Relaxed surfaces of Sc3NHf (P-3m1)

Miller indices refer to the conventional cell with roughly a = 3.2 Å, c = 21.2 Å. A slab's termination, or an adsorbate's site, needn't be the most stable one. Unless it was free, the lattice is the bulk crystal's, which may come from another functional.

A (0001) slab (4 Hf, 4 N and 12 Sc atoms, net moment 0.7 μB), relaxed in r2SCAN with the first 14 atoms held:
20
Lattice="3.2162 0 0 -1.6081 2.7853 0 0 0 54.254" pbc="T T F"
Sc 0 1.857 12.501
Sc 0 0 15.405
Hf 0 1.857 17.925
Sc 0 0 20.54
Hf 1.608 0.928 23.156
Sc 0 0 25.675
Sc 1.608 0.928 28.579
N 0 1.857 29.749
Sc 0 0 31.08
N 1.608 0.928 32.41
Sc 0 1.857 33.58
Sc 0 0 36.484
Hf 0 1.857 39.003
Sc 0 0 41.619
Sc 1.608 0.928 7.526
N 0 1.857 8.641
Sc 0 0 10.014
N 1.608 0.928 11.312
Hf 1.608 0.928 44.282
Sc 0 0 46.722

A (10-14) slab (20 Hf, 20 N and 60 Sc atoms), relaxed in r2SCAN:
100
Lattice="3.2162 0 0 0 47.6842 0 0 0 25.7963" pbc="T T F"
Sc 1.608 6.914 7.651
Sc 1.608 30.756 7.651
Hf 0 13.075 7.759
Hf 0 36.917 7.759
N 0 5.54 7.878
Sc 0 10.022 7.934
Sc 1.608 15.808 7.924
N 0 29.382 7.878
Sc 0 33.864 7.934
Sc 1.608 39.65 7.924
Sc 0 21.753 7.974
Sc 0 45.595 7.974
Sc 1.608 3.943 8.165
Sc 1.608 27.785 8.165
N 0 2.383 8.277
N 0 26.225 8.277
Sc 1.608 0.957 8.433
Hf 0 18.544 8.445
Sc 1.608 24.799 8.433
Hf 0 42.387 8.445
Hf 1.608 11.81 10.006
Hf 1.608 35.652 10.006
Sc 0 5.76 10.092
Sc 0 29.602 10.092
N 1.608 4.233 10.305
Sc 1.608 20.348 10.336
N 1.608 28.075 10.305
Sc 1.608 44.19 10.336
Sc 1.608 8.724 10.428
Sc 0 14.577 10.377
Sc 1.608 32.566 10.428
Sc 0 38.42 10.377
Sc 0 2.644 10.512
Sc 0 26.487 10.512
N 1.608 1.028 10.634
N 1.608 24.87 10.634
Hf 1.608 17.288 10.769
Sc 0 23.415 10.835
Hf 1.608 41.13 10.769
Sc 0 47.257 10.835
Sc 1.608 4.398 12.51
Hf 0 10.458 12.489
Sc 1.608 28.24 12.51
Hf 0 34.3 12.489
N 0 2.914 12.751
Sc 0 19.029 12.83
N 0 26.756 12.751
Sc 0 42.871 12.83
Sc 1.608 1.302 12.898
Sc 1.608 13.223 12.898
Sc 1.608 25.144 12.898
Sc 1.608 37.065 12.898
Sc 0 7.416 12.966
N 0 23.531 13.045
Sc 0 31.258 12.966
N 0 47.373 13.045
Hf 0 15.987 13.308
Sc 1.608 22.047 13.287
Hf 0 39.829 13.308
Sc 1.608 45.889 13.287
Sc 0 3.03 14.962
Hf 1.608 9.157 15.027
Sc 0 26.872 14.962
Hf 1.608 32.999 15.027
N 1.608 1.575 15.162
N 1.608 25.417 15.162
Sc 0 23.801 15.285
Sc 0 47.643 15.285
Sc 0 11.868 15.419
Sc 1.608 17.721 15.369
Sc 0 35.71 15.419
Sc 1.608 41.564 15.369
Sc 1.608 6.097 15.46
N 1.608 22.212 15.491
Sc 1.608 29.939 15.46
N 1.608 46.054 15.491
Sc 0 20.685 15.705
Sc 0 44.527 15.705
Hf 1.608 14.636 15.79
Hf 1.608 38.478 15.79
Sc 1.608 1.646 17.363
Hf 0 7.901 17.351
Sc 1.608 25.488 17.363
Hf 0 31.743 17.351
N 0 0.22 17.519
N 0 24.062 17.519
Sc 1.608 22.502 17.632
Sc 1.608 46.344 17.632
Sc 0 4.692 17.823
Sc 0 28.535 17.823
Sc 1.608 10.637 17.872
Sc 0 16.423 17.862
N 0 20.906 17.919
Sc 1.608 34.479 17.872
Sc 0 40.265 17.862
N 0 44.748 17.919
Hf 0 13.371 18.037
Hf 0 37.213 18.037
Sc 1.608 19.532 18.145
Sc 1.608 43.374 18.145
